Relaxed structures from a DFT study of these cases:
- MoCl5 adsorbed on a full inhibitor layer of 1,2,4-triazole (bound by triazole + OH* → C2H2N3* + H2O; 3.4 per nm²) on amorphous SiO2 with 4.1 OH per nm²
- the reaction [C2H2N3]* + MoCl5 → Cl* + [C2H2N3]MoCl4 at a full inhibitor layer of 1,2,4-triazole (bound by triazole + OH* → C2H2N3* + H2O; 3.4 per nm²) on amorphous SiO2 with 4.1 OH per nm²
- the reaction O-H* + MoCl5 → O-MoCl4* + HCl at a full inhibitor layer of 1,2,4-triazole (bound by triazole + OH* → C2H2N3* + H2O; 3.4 per nm²) on amorphous SiO2 with 4.1 OH per nm²
- MoCl5 adsorbed on a full inhibitor layer of 1,2,4-triazole (bound by triazole + OH* → C2H2N3* + H2O; 3.4 per nm²), less one molecule per cell, on amorphous SiO2 with 4.1 OH per nm²
- the reaction [C2H2N3]* + MoCl5 → Cl* + [C2H2N3]MoCl4 at a full inhibitor layer of 1,2,4-triazole (bound by triazole + OH* → C2H2N3* + H2O; 3.4 per nm²), less one molecule per cell, on amorphous SiO2 with 4.1 OH per nm²
- the reaction O-H* + MoCl5 → O-MoCl4* + HCl at a full inhibitor layer of 1,2,4-triazole (bound by triazole + OH* → C2H2N3* + H2O; 3.4 per nm²), less one molecule per cell, on amorphous SiO2 with 4.1 OH per nm²

They can include metastable forms and reference structures, such as a clean host or a free molecule. Learned potentials proposed many of the starting structures, and made any amorphous part.

A slab (C8Cl5H16MoN12O56Si29, net moment 1 μB), relaxed in r2SCAN+rVV10 with the first 34 atoms held:
127
Lattice="12.0481 0 0 -0.1842 12.0409 0 0 0 27.5" pbc="T T F"
H 6.495 8.504 6
H 1.397 2.37 6.221
H 5.891 4.253 6.189
H 11.44 11.547 6.235
O 0.269 11.591 6.618
O 0.771 2.226 6.933
O 8.161 3.645 7.092
H 10.633 4.226 7.212
Si 6.606 3.958 7.436
Si 6.571 8.685 7.449
Si 0.771 0.764 7.654
O 7.192 10.182 7.743
H 2.94 4.14 7.884
Si 9.444 3.98 8.027
O 5.941 2.668 8.148
O 7.549 7.546 8.092
O 5.076 8.57 8.086
O 2.237 0.405 8.21
O 6.488 5.182 8.481
O 9.145 0.083 8.704
O 11.695 0.874 8.784
O 9.067 5.368 8.81
O 3.884 10.753 8.875
O 9.703 2.679 8.951
Si 7.654 6.183 8.968
Si 7.948 10.878 9
Si 3.326 0.06 9.347
Si 10.2 1.178 9.301
Si 4.285 9.267 9.312
O 8.806 9.659 9.647
O 2.968 8.441 9.835
O 6.863 11.426 10.101
O 5.329 9.28 10.562
O 2.308 11.819 10.685
Si 3.013 4.302 9.331
O 3.022 5.897 9.481
O 4.473 1.16 9.659
Si 5.357 2.513 9.655
O 4.378 3.741 9.991
O 1.795 3.606 10.142
O 7.298 6.462 10.514
Si 2.848 7.029 10.589
O 6.549 2.614 10.758
O 10.342 1.108 10.904
Si 9.194 9.451 11.211
O 1.409 6.786 11.306
O 10.688 9.97 11.441
O 11.739 3.301 11.563
O 4.12 7.056 11.608
Si 1.31 3.328 11.666
O 9.004 7.944 11.74
Si 7.123 11.481 11.714
O 9.048 3.169 11.773
Si 10.471 2.372 11.925
Si 4.982 8.408 11.933
Si 7.606 2.45 11.966
Si 7.666 7.048 11.97
Si 1.977 0.308 12.114
O 7.939 0.87 12.086
O 8.181 10.346 12.095
O 1.965 1.936 12.201
O 0.289 11.838 12.258
O 6.416 7.951 12.527
O 1.759 4.574 12.637
Si 11.421 10.615 12.725
Si 1.216 6.106 12.775
O 5.91 11.291 12.784
O 4.035 9.284 12.914
O 7.979 5.875 13.012
O 2.709 11.623 13.229
O 0.276 9.393 13.281
O 10.779 1.81 13.4
O 7.016 2.83 13.435
O 11.77 6.027 13.424
O 1.936 7.211 13.738
O 10.323 11.26 13.739
Si 3.325 10.317 13.949
Si 1.141 8.518 14.331
Si 10.26 0.675 14.418
Si 5.877 11.384 14.419
Si 8.504 5.627 14.532
O 9.12 4.129 14.595
Si 7.413 1.998 14.777
O 9.704 6.714 14.849
O 6.292 0.836 14.913
O 8.812 1.226 14.886
Si 11.286 6.537 14.899
O 2.272 9.517 14.886
O 4.461 10.863 14.947
N 6.956 10.266 15.234
H 9.787 4.007 15.333
O 0.034 7.888 15.346
O 7.343 5.864 15.614
H 5.627 8.608 15.593
N 8.27 10.492 15.55
C 6.612 9.04 15.696
N 0.474 0.265 15.777
H 5.1 3.707 15.799
N 11.202 0.629 15.878
H 7.413 6.732 16.083
N 7.069 2.962 16.204
N 11.704 5.45 16.215
C 8.627 9.39 16.168
N 7.636 8.464 16.283
N 11.034 4.272 16.449
C 5.933 3.608 16.477
Cl 3.845 6.261 16.561
H 9.626 9.248 16.552
C 0.843 0.173 17.041
C 10.874 0.701 17.189
N 7.919 3.058 17.278
C 0.365 5.744 17.338
H 1.669 11.951 17.318
H 0.985 6.623 17.421
H 9.879 0.961 17.521
C 11.395 3.952 17.677
N 5.997 4.121 17.692
N 11.912 0.429 17.949
Cl 3.147 3.502 18.144
C 7.235 3.765 18.142
H 11.035 3.062 18.165
N 0.195 4.828 18.262
Mo 4.4 5.332 18.685
Cl 6.106 6.844 18.816
H 7.605 4.034 19.117
Cl 2.764 6.529 19.695
Cl 5.061 4.379 20.679

A slab (C8Cl5H16MoN12O56Si29, net moment 1 μB), relaxed in r2SCAN+rVV10 with the first 34 atoms held:
127
Lattice="12.0481 0 0 -0.1842 12.0409 0 0 0 27.5" pbc="T T F"
H 6.495 8.504 6
H 1.397 2.37 6.221
H 5.891 4.253 6.189
H 11.44 11.547 6.235
O 0.269 11.591 6.618
O 0.771 2.226 6.933
O 8.161 3.645 7.092
H 10.633 4.226 7.212
Si 6.606 3.958 7.436
Si 6.571 8.685 7.449
Si 0.771 0.764 7.654
O 7.192 10.182 7.743
H 2.94 4.14 7.884
Si 9.444 3.98 8.027
O 5.941 2.668 8.148
O 7.549 7.546 8.092
O 5.076 8.57 8.086
O 2.237 0.405 8.21
O 6.488 5.182 8.481
O 9.145 0.083 8.704
O 11.695 0.874 8.784
O 9.067 5.368 8.81
O 3.884 10.753 8.875
O 9.703 2.679 8.951
Si 7.654 6.183 8.968
Si 7.948 10.878 9
Si 3.326 0.06 9.347
Si 10.2 1.178 9.301
Si 4.285 9.267 9.312
O 8.806 9.659 9.647
O 2.968 8.441 9.835
O 6.863 11.426 10.101
O 5.329 9.28 10.562
O 2.308 11.819 10.685
Si 3.011 4.302 9.331
O 3.015 5.896 9.483
O 4.474 1.16 9.66
Si 5.357 2.514 9.656
O 4.377 3.742 9.992
O 1.793 3.602 10.141
O 7.298 6.462 10.515
Si 2.847 7.03 10.591
O 6.55 2.617 10.759
O 10.341 1.107 10.904
Si 9.197 9.451 11.211
O 1.409 6.789 11.312
O 10.691 9.971 11.439
O 11.741 3.297 11.57
O 4.121 7.055 11.607
Si 1.312 3.327 11.667
O 9.006 7.943 11.741
Si 7.123 11.481 11.715
O 9.05 3.168 11.775
Si 10.472 2.368 11.928
Si 4.982 8.408 11.934
Si 7.607 2.452 11.966
Si 7.667 7.047 11.971
Si 1.979 0.309 12.114
O 7.935 0.871 12.088
O 8.184 10.347 12.095
O 1.971 1.936 12.203
O 0.289 11.842 12.258
O 6.416 7.951 12.528
O 1.762 4.574 12.635
Si 11.425 10.615 12.724
Si 1.219 6.105 12.78
O 5.911 11.285 12.785
O 4.033 9.283 12.913
O 7.977 5.871 13.01
O 2.71 11.623 13.229
O 0.289 9.394 13.268
O 10.775 1.802 13.402
O 7.019 2.834 13.437
O 11.774 6.02 13.433
O 1.938 7.209 13.742
O 10.328 11.252 13.742
Si 3.326 10.316 13.949
Si 1.144 8.52 14.328
Si 10.257 0.666 14.421
Si 5.878 11.383 14.42
Si 8.504 5.632 14.532
O 9.124 4.135 14.605
Si 7.413 1.998 14.777
O 9.701 6.725 14.837
O 6.29 0.837 14.909
O 8.811 1.226 14.89
Si 11.282 6.545 14.901
O 2.274 9.517 14.888
O 4.463 10.861 14.948
N 6.958 10.268 15.24
O 0.03 7.898 15.338
H 9.771 4.02 15.363
N 8.275 10.491 15.543
O 7.345 5.871 15.614
H 5.626 8.617 15.624
C 6.614 9.045 15.712
N 0.459 0.217 15.798
H 5.116 3.747 15.773
N 11.198 0.625 15.881
H 7.416 6.738 16.087
N 7.065 2.963 16.203
N 11.686 5.475 16.238
C 8.635 9.391 16.162
N 7.642 8.47 16.292
C 5.935 3.625 16.464
N 10.989 4.321 16.507
Cl 3.871 6.318 16.546
H 9.638 9.247 16.536
C 0.834 0.203 17.063
C 10.883 0.803 17.186
N 7.897 3.033 17.294
C 0.355 5.786 17.351
H 0.995 6.652 17.408
H 1.652 11.968 17.353
H 9.899 1.12 17.5
C 11.342 4.03 17.745
N 5.986 4.124 17.686
N 11.918 0.552 17.957
Cl 3.112 3.554 18.074
C 7.21 3.743 18.153
H 10.962 3.164 18.261
N 0.163 4.903 18.303
Mo 4.392 5.351 18.665
Cl 6.122 6.829 18.843
H 7.567 3.995 19.138
Cl 2.775 6.583 19.669
Cl 4.982 4.351 20.658

A slab (C8Cl5H16MoN12O56Si29, net moment 1 μB), relaxed in r2SCAN+rVV10 with the first 34 atoms held:
127
Lattice="12.0481 0 0 -0.1842 12.0409 0 0 0 27.5" pbc="T T F"
H 6.495 8.504 6
H 1.397 2.37 6.221
H 5.891 4.253 6.189
H 11.44 11.547 6.235
O 0.269 11.591 6.618
O 0.771 2.226 6.933
O 8.161 3.645 7.092
H 10.633 4.226 7.212
Si 6.606 3.958 7.436
Si 6.571 8.685 7.449
Si 0.771 0.764 7.654
O 7.192 10.182 7.743
H 2.94 4.14 7.884
Si 9.444 3.98 8.027
O 5.941 2.668 8.148
O 7.549 7.546 8.092
O 5.076 8.57 8.086
O 2.237 0.405 8.21
O 6.488 5.182 8.481
O 9.145 0.083 8.704
O 11.695 0.874 8.784
O 9.067 5.368 8.81
O 3.884 10.753 8.875
O 9.703 2.679 8.951
Si 7.654 6.183 8.968
Si 7.948 10.878 9
Si 3.326 0.06 9.347
Si 10.2 1.178 9.301
Si 4.285 9.267 9.312
O 8.806 9.659 9.647
O 2.968 8.441 9.835
O 6.863 11.426 10.101
O 5.329 9.28 10.562
O 2.308 11.819 10.685
Si 2.999 4.309 9.33
O 2.987 5.901 9.484
O 4.472 1.166 9.661
Si 5.35 2.525 9.659
O 4.371 3.754 9.982
O 1.789 3.606 10.145
O 7.323 6.45 10.532
Si 2.834 7.034 10.597
O 6.529 2.653 10.78
O 10.317 1.095 10.907
Si 9.239 9.463 11.196
O 1.392 6.815 11.319
O 10.742 9.959 11.417
O 11.729 3.287 11.539
O 4.125 7.044 11.595
Si 1.3 3.334 11.669
Si 7.134 11.46 11.707
O 9.038 3.173 11.763
O 8.998 7.97 11.756
Si 10.458 2.373 11.907
Si 4.952 8.418 11.928
Si 7.589 2.469 11.984
Si 7.646 7.089 11.977
Si 2.009 0.316 12.129
O 7.857 0.878 12.102
O 8.275 10.406 12.072
O 1.97 1.946 12.197
O 0.316 11.847 12.288
O 6.402 8.002 12.517
O 1.694 4.597 12.636
Si 11.453 10.608 12.72
Si 1.172 6.135 12.788
O 5.953 11.101 12.759
O 3.948 9.274 12.857
O 7.915 5.99 13.12
O 2.757 11.648 13.247
O 0.298 9.383 13.267
O 10.747 1.84 13.398
O 7.107 2.859 13.489
O 11.723 6.1 13.451
O 10.334 11.244 13.727
O 1.925 7.213 13.753
Si 3.343 10.308 13.952
H 8.241 9.02 14.184
Si 1.158 8.537 14.344
Si 10.282 0.665 14.39
Si 5.918 11.305 14.382
O 6.141 0.827 14.687
Si 7.375 1.844 14.74
Si 8.394 5.911 14.668
O 8.778 1.068 14.822
Si 11.259 6.635 14.933
O 9.683 6.88 14.889
O 2.275 9.544 14.898
O 4.539 10.732 14.934
O 8.834 4.407 15.002
C 8.16 9.589 15.093
N 7.251 10.582 15.246
O 0.064 7.939 15.379
H 5.542 3.947 15.525
Cl 2.622 3.02 15.602
O 7.201 6.509 15.633
H 9.581 4.301 15.678
Cl 4.26 6.179 15.673
N 0.461 0.192 15.769
N 11.213 0.645 15.85
H 3.132 4.205 15.76
N 7.12 2.698 16.242
N 11.685 5.519 16.225
N 8.912 9.463 16.16
C 6.299 3.743 16.267
N 7.421 11.123 16.506
N 10.923 4.442 16.598
C 0.83 0.157 17.034
C 8.414 10.414 16.995
C 0.631 5.649 17.145
H 1.375 6.428 17.09
C 10.899 0.824 17.155
Mo 6.112 6.668 17.154
Cl 5.431 8.82 17.226
N 7.996 2.776 17.292
N 6.606 4.523 17.285
H 1.638 11.889 17.325
H 9.923 1.171 17.466
C 11.509 4.013 17.702
N 11.922 0.534 17.927
C 7.643 3.88 17.901
H 8.793 10.58 17.992
N 0.549 4.724 18.073
H 11.142 3.164 18.254
Cl 7.963 7.081 18.477
H 8.124 4.256 18.788
Cl 4.798 6.083 18.932

A slab (C8Cl4H15MoN12O56Si29, net moment 1 μB), relaxed in r2SCAN+rVV10 with the first 34 atoms held:
125
Lattice="12.0481 0 0 -0.1842 12.0409 0 0 0 27.5" pbc="T T F"
H 6.495 8.504 6
H 1.397 2.37 6.221
H 5.891 4.253 6.189
H 11.44 11.547 6.235
O 0.269 11.591 6.618
O 0.771 2.226 6.933
O 8.161 3.645 7.092
H 10.633 4.226 7.212
Si 6.606 3.958 7.436
Si 6.571 8.685 7.449
Si 0.771 0.764 7.654
O 7.192 10.182 7.743
H 2.94 4.14 7.884
Si 9.444 3.98 8.027
O 5.941 2.668 8.148
O 7.549 7.546 8.092
O 5.076 8.57 8.086
O 2.237 0.405 8.21
O 6.488 5.182 8.481
O 9.145 0.083 8.704
O 11.695 0.874 8.784
O 9.067 5.368 8.81
O 3.884 10.753 8.875
O 9.703 2.679 8.951
Si 7.654 6.183 8.968
Si 7.948 10.878 9
Si 3.326 0.06 9.347
Si 10.2 1.178 9.301
Si 4.285 9.267 9.312
O 8.806 9.659 9.647
O 2.968 8.441 9.835
O 6.863 11.426 10.101
O 5.329 9.28 10.562
O 2.308 11.819 10.685
Si 3.005 4.31 9.33
O 3.004 5.903 9.473
O 4.472 1.165 9.662
Si 5.352 2.522 9.658
O 4.373 3.751 9.985
O 1.794 3.616 10.153
O 7.326 6.449 10.533
Si 2.843 7.029 10.591
O 6.533 2.65 10.775
O 10.319 1.097 10.908
Si 9.24 9.464 11.196
O 1.402 6.792 11.307
O 10.74 9.965 11.422
O 11.73 3.287 11.539
O 4.131 7.042 11.591
Si 1.301 3.333 11.672
Si 7.134 11.462 11.707
O 9.038 3.173 11.769
O 9.002 7.971 11.754
Si 10.458 2.374 11.91
Si 4.956 8.416 11.927
Si 7.587 2.469 11.983
Si 7.651 7.089 11.977
Si 2.01 0.311 12.131
O 7.859 0.878 12.102
O 8.272 10.405 12.072
O 1.969 1.944 12.206
O 0.32 11.84 12.301
O 6.406 8.003 12.515
O 1.694 4.586 12.656
Si 11.443 10.609 12.732
Si 1.178 6.132 12.782
O 5.951 11.106 12.758
O 3.949 9.271 12.854
O 7.923 5.995 13.122
O 2.763 11.646 13.247
O 0.271 9.379 13.294
O 10.751 1.845 13.402
O 11.725 6.104 13.434
O 7.085 2.863 13.48
O 1.928 7.218 13.738
O 10.32 11.257 13.726
Si 3.346 10.302 13.951
H 8.224 9.014 14.173
Si 10.266 0.676 14.392
Si 1.155 8.53 14.35
Si 5.919 11.306 14.382
O 6.13 0.829 14.69
Si 7.355 1.859 14.74
Si 8.389 5.917 14.676
O 8.764 1.093 14.817
Si 11.269 6.613 14.929
O 9.696 6.862 14.903
O 2.272 9.543 14.894
O 4.542 10.725 14.934
O 8.811 4.404 15.004
C 8.158 9.587 15.081
N 7.26 10.591 15.237
O 0.084 7.905 15.392
H 5.507 3.981 15.532
O 7.207 6.53 15.632
H 9.541 4.303 15.696
Cl 4.275 6.227 15.721
N 0.423 0.177 15.799
N 11.179 0.644 15.864
N 8.918 9.458 16.141
N 7.085 2.715 16.239
N 11.712 5.451 16.176
C 6.269 3.766 16.266
N 7.445 11.134 16.495
N 10.896 4.439 16.611
H 1.564 6.174 16.863
C 0.757 5.467 16.985
C 8.435 10.416 16.977
C 0.762 0.098 17.07
C 10.837 0.788 17.167
Mo 6.116 6.697 17.161
N 7.964 2.788 17.287
N 6.585 4.543 17.283
Cl 5.467 8.859 17.267
H 1.557 11.803 17.374
H 9.859 1.14 17.466
C 11.549 3.932 17.639
C 7.619 3.894 17.896
N 0.687 4.528 17.901
N 11.839 0.462 17.952
H 8.823 10.579 17.971
H 11.159 3.112 18.22
Cl 8.014 7.082 18.448
H 8.104 4.268 18.782
Cl 4.863 6.132 18.988

A slab (C8H16N12O56Si29), relaxed in r2SCAN+rVV10 with the first 34 atoms held:
121
Lattice="12.0481 0 0 -0.1842 12.0409 0 0 0 27.5" pbc="T T F"
H 6.495 8.504 6
H 1.397 2.37 6.221
H 5.891 4.253 6.189
H 11.44 11.547 6.235
O 0.269 11.591 6.618
O 0.771 2.226 6.933
O 8.161 3.645 7.092
H 10.633 4.226 7.212
Si 6.606 3.958 7.436
Si 6.571 8.685 7.449
Si 0.771 0.764 7.654
O 7.192 10.182 7.743
H 2.94 4.14 7.884
Si 9.444 3.98 8.027
O 5.941 2.668 8.148
O 7.549 7.546 8.092
O 5.076 8.57 8.086
O 2.237 0.405 8.21
O 6.488 5.182 8.481
O 9.145 0.083 8.704
O 11.695 0.874 8.784
O 9.067 5.368 8.81
O 3.884 10.753 8.875
O 9.703 2.679 8.951
Si 7.654 6.183 8.968
Si 7.948 10.878 9
Si 3.326 0.06 9.347
Si 10.2 1.178 9.301
Si 4.285 9.267 9.312
O 8.806 9.659 9.647
O 2.968 8.441 9.835
O 6.863 11.426 10.101
O 5.329 9.28 10.562
O 2.308 11.819 10.685
Si 3.004 4.303 9.331
O 3.016 5.898 9.472
O 4.473 1.161 9.661
Si 5.354 2.518 9.658
O 4.369 3.742 9.987
O 1.789 3.617 10.157
O 7.308 6.468 10.513
Si 2.858 7.028 10.584
O 6.535 2.643 10.771
O 10.328 1.097 10.907
Si 9.222 9.465 11.2
O 1.416 6.802 11.297
O 10.717 9.985 11.423
O 11.731 3.274 11.567
O 4.138 7.042 11.593
Si 1.3 3.326 11.677
O 9.017 7.965 11.747
Si 7.124 11.474 11.715
O 9.038 3.167 11.767
Si 10.452 2.363 11.926
Si 4.986 8.402 11.929
Si 7.587 2.467 11.983
Si 7.683 7.057 11.961
Si 2 0.306 12.128
O 7.888 0.881 12.083
O 8.226 10.376 12.081
O 1.979 1.94 12.21
O 0.304 11.856 12.302
O 6.428 7.953 12.519
O 1.697 4.586 12.655
Si 11.426 10.623 12.728
Si 1.175 6.131 12.758
O 5.946 11.193 12.801
O 4.008 9.258 12.891
O 8.029 5.887 12.993
O 2.743 11.617 13.237
O 11.703 6.132 13.349
O 0.281 9.397 13.269
O 10.738 1.815 13.415
O 7.045 2.861 13.463
O 10.296 11.24 13.734
O 1.916 7.196 13.752
Si 3.352 10.295 13.955
H 8.097 8.97 14.198
Si 1.133 8.526 14.329
Si 10.216 0.662 14.402
Si 5.896 11.382 14.43
Si 8.491 5.625 14.527
O 9.111 4.137 14.649
O 6.13 0.893 14.806
O 8.714 1.079 14.815
Si 7.352 1.952 14.788
Si 11.274 6.569 14.873
O 9.69 6.672 14.935
O 2.274 9.512 14.885
O 4.513 10.775 14.957
C 8.008 9.496 15.132
H 9.841 4.012 15.318
O 0.023 7.907 15.343
N 7.178 10.556 15.291
O 7.174 5.958 15.397
N 0.337 0.101 15.845
N 11.095 0.573 15.9
N 11.881 5.391 16.03
H 5.195 3.63 16.225
N 8.667 9.238 16.239
N 7.179 2.829 16.285
N 11.279 4.181 16.256
H 7.187 5.921 16.357
N 7.297 10.999 16.594
C 6.134 3.553 16.751
C 0.911 5.472 16.852
H 1.556 6.336 16.878
C 8.193 10.179 17.098
C 0.427 11.906 17.112
C 10.687 0.561 17.194
N 8.22 2.952 17.17
C -0.017 3.634 17.192
H 1.388 11.527 17.42
H 9.705 0.902 17.487
H 11.812 2.667 17.614
N 1.035 4.391 17.586
N 6.44 4.152 17.883
N 11.648 0.132 17.983
C 7.72 3.743 18.097
H 8.524 10.264 18.122
H 8.298 4.035 18.96

A slab (C8H16N12O56Si29), relaxed in r2SCAN+rVV10 with the first 34 atoms held:
121
Lattice="12.0481 0 0 -0.1842 12.0409 0 0 0 27.5" pbc="T T F"
H 6.495 8.504 6
H 1.397 2.37 6.221
H 5.891 4.253 6.189
H 11.44 11.547 6.235
O 0.269 11.591 6.618
O 0.771 2.226 6.933
O 8.161 3.645 7.092
H 10.633 4.226 7.212
Si 6.606 3.958 7.436
Si 6.571 8.685 7.449
Si 0.771 0.764 7.654
O 7.192 10.182 7.743
H 2.94 4.14 7.884
Si 9.444 3.98 8.027
O 5.941 2.668 8.148
O 7.549 7.546 8.092
O 5.076 8.57 8.086
O 2.237 0.405 8.21
O 6.488 5.182 8.481
O 9.145 0.083 8.704
O 11.695 0.874 8.784
O 9.067 5.368 8.81
O 3.884 10.753 8.875
O 9.703 2.679 8.951
Si 7.654 6.183 8.968
Si 7.948 10.878 9
Si 3.326 0.06 9.347
Si 10.2 1.178 9.301
Si 4.285 9.267 9.312
O 8.806 9.659 9.647
O 2.968 8.441 9.835
O 6.863 11.426 10.101
O 5.329 9.28 10.562
O 2.308 11.819 10.685
Si 3.011 4.3 9.331
O 3.035 5.896 9.471
O 4.475 1.158 9.659
Si 5.359 2.512 9.66
O 4.372 3.735 9.992
O 1.787 3.622 10.15
O 7.306 6.459 10.518
Si 2.859 7.026 10.578
O 6.538 2.62 10.778
O 10.332 1.099 10.904
Si 9.195 9.449 11.208
O 1.413 6.797 11.281
O 10.694 9.964 11.414
O 11.722 3.284 11.562
O 4.125 7.05 11.603
Si 1.29 3.328 11.667
O 9.009 7.945 11.744
Si 7.12 11.478 11.715
O 9.037 3.157 11.788
Si 10.456 2.355 11.935
Si 4.988 8.402 11.929
Si 7.592 2.446 11.993
Si 7.678 7.04 11.976
Si 1.973 0.313 12.11
O 7.929 0.866 12.08
O 8.182 10.344 12.092
O 1.962 1.942 12.201
O 0.281 11.85 12.244
O 6.418 7.939 12.527
O 1.699 4.584 12.646
Si 1.173 6.124 12.738
Si 11.425 10.613 12.696
O 5.91 11.283 12.791
O 4.032 9.273 12.908
O 8.009 5.876 13.02
O 0.306 9.4 13.232
O 2.694 11.616 13.228
O 11.696 6.128 13.316
O 10.779 1.782 13.406
O 7.016 2.814 13.47
O 1.909 7.186 13.742
O 10.316 11.223 13.715
Si 3.32 10.309 13.938
Si 1.127 8.52 14.305
Si 10.24 0.633 14.4
Si 5.871 11.385 14.426
Si 8.505 5.582 14.544
O 9.158 4.101 14.564
O 8.775 1.14 14.826
Si 7.403 1.977 14.82
Si 11.279 6.548 14.843
O 6.249 0.836 14.932
O 9.697 6.661 14.931
O 2.273 9.494 14.877
O 4.454 10.847 14.942
N 6.946 10.247 15.235
H 9.848 3.954 15.264
O 0 7.91 15.312
H 5.588 8.608 15.506
O 7.307 5.788 15.59
N 8.25 10.449 15.608
C 6.572 9.019 15.664
N 0.41 0.12 15.799
N 11.153 0.542 15.881
N 11.91 5.381 15.993
H 7.361 6.642 16.08
N 11.331 4.156 16.204
C 8.565 9.334 16.225
N 7.22 2.85 16.311
N 7.559 8.418 16.289
H 5.143 3.364 16.426
H 9.545 9.174 16.648
C 0.927 5.483 16.831
C 6.114 3.375 16.897
H 1.55 6.362 16.872
C 0.034 3.623 17.148
C 0.541 11.953 17.063
C 10.776 0.528 17.181
N 8.283 3.024 17.165
H 1.527 11.624 17.353
H 9.789 0.832 17.497
H 11.877 2.651 17.566
N 1.063 4.402 17.562
N 11.772 0.146 17.954
N 6.395 3.88 18.075
C 7.728 3.641 18.189
H 8.307 3.922 19.055

A slab (C8Cl5H16MoN12O56Si29, net moment 1 μB), relaxed in r2SCAN+rVV10 with the first 34 atoms held:
127
Lattice="12.0481 0 0 -0.1842 12.0409 0 0 0 27.5" pbc="T T F"
H 6.495 8.504 6
H 1.397 2.37 6.221
H 5.891 4.253 6.189
H 11.44 11.547 6.235
O 0.269 11.591 6.618
O 0.771 2.226 6.933
O 8.161 3.645 7.092
H 10.633 4.226 7.212
Si 6.606 3.958 7.436
Si 6.571 8.685 7.449
Si 0.771 0.764 7.654
O 7.192 10.182 7.743
H 2.94 4.14 7.884
Si 9.444 3.98 8.027
O 5.941 2.668 8.148
O 7.549 7.546 8.092
O 5.076 8.57 8.086
O 2.237 0.405 8.21
O 6.488 5.182 8.481
O 9.145 0.083 8.704
O 11.695 0.874 8.784
O 9.067 5.368 8.81
O 3.884 10.753 8.875
O 9.703 2.679 8.951
Si 7.654 6.183 8.968
Si 7.948 10.878 9
Si 3.326 0.06 9.347
Si 10.2 1.178 9.301
Si 4.285 9.267 9.312
O 8.806 9.659 9.647
O 2.968 8.441 9.835
O 6.863 11.426 10.101
O 5.329 9.28 10.562
O 2.308 11.819 10.685
Si 3.002 4.305 9.331
O 3.011 5.9 9.47
O 4.472 1.162 9.661
Si 5.353 2.52 9.659
O 4.367 3.745 9.986
O 1.787 3.62 10.159
O 7.309 6.479 10.508
Si 2.857 7.028 10.585
O 6.529 2.646 10.777
O 10.324 1.097 10.908
Si 9.232 9.475 11.197
O 1.415 6.8 11.299
O 10.725 10.001 11.425
O 11.728 3.274 11.563
O 4.142 7.037 11.588
Si 1.297 3.326 11.678
O 9.025 7.977 11.744
Si 7.124 11.474 11.714
O 9.029 3.167 11.77
Si 10.445 2.368 11.922
Si 4.991 8.396 11.929
Si 7.577 2.47 11.995
Si 7.696 7.059 11.955
Si 2.012 0.307 12.133
O 7.873 0.882 12.091
O 8.24 10.39 12.077
O 1.979 1.941 12.209
O 0.318 11.852 12.326
O 6.436 7.948 12.519
O 1.686 4.586 12.659
Si 11.429 10.624 12.741
Si 1.165 6.133 12.761
O 5.95 11.165 12.798
O 4.005 9.247 12.889
O 8.076 5.877 12.957
O 2.768 11.621 13.235
O 0.262 9.386 13.287
O 10.729 1.825 13.414
O 11.691 6.13 13.354
O 7.036 2.868 13.474
O 10.299 11.253 13.744
O 1.906 7.197 13.754
Si 3.354 10.286 13.954
H 8.189 9.034 14.133
Si 1.128 8.519 14.345
Si 10.194 0.674 14.395
Si 5.901 11.357 14.425
Si 8.475 5.612 14.509
O 9.107 4.13 14.667
O 6.129 0.865 14.795
O 8.693 1.089 14.811
Si 7.316 1.965 14.811
Si 11.252 6.569 14.875
O 9.666 6.665 14.939
O 2.258 9.529 14.881
O 4.523 10.743 14.961
C 8.096 9.543 15.075
H 9.846 4.023 15.327
O 7.128 5.958 15.305
N 7.19 10.53 15.283
O 0.01 7.899 15.351
N 0.311 0.186 15.895
N 11.057 0.618 15.91
N 11.851 5.392 16.04
H 4.083 5.084 16.187
H 6.923 5.689 16.211
N 8.821 9.33 16.151
N 11.262 4.182 16.302
Cl 7.066 2.933 16.568
N 7.325 10.967 16.585
C 0.912 5.49 16.815
C 4.381 5.939 16.777
H 1.564 6.351 16.794
N 3.713 7.133 16.763
C 8.307 10.219 17.04
C 0.569 -0.001 17.174
C 10.625 0.635 17.193
C 0.008 3.649 17.214
H 9.621 0.93 17.461
H 1.353 11.706 17.512
N 1.069 4.416 17.558
N 5.438 5.912 17.562
C 4.417 7.864 17.592
H 11.858 2.687 17.658
H 4.216 8.89 17.855
N 11.58 0.261 18.017
H 8.676 10.322 18.05
N 5.473 7.161 18.113
Cl 8.436 6.876 18.328
Mo 6.77 7.436 19.689
Cl 6.079 9.564 19.738
Cl 5.607 5.955 20.86
Cl 8.241 7.824 21.42
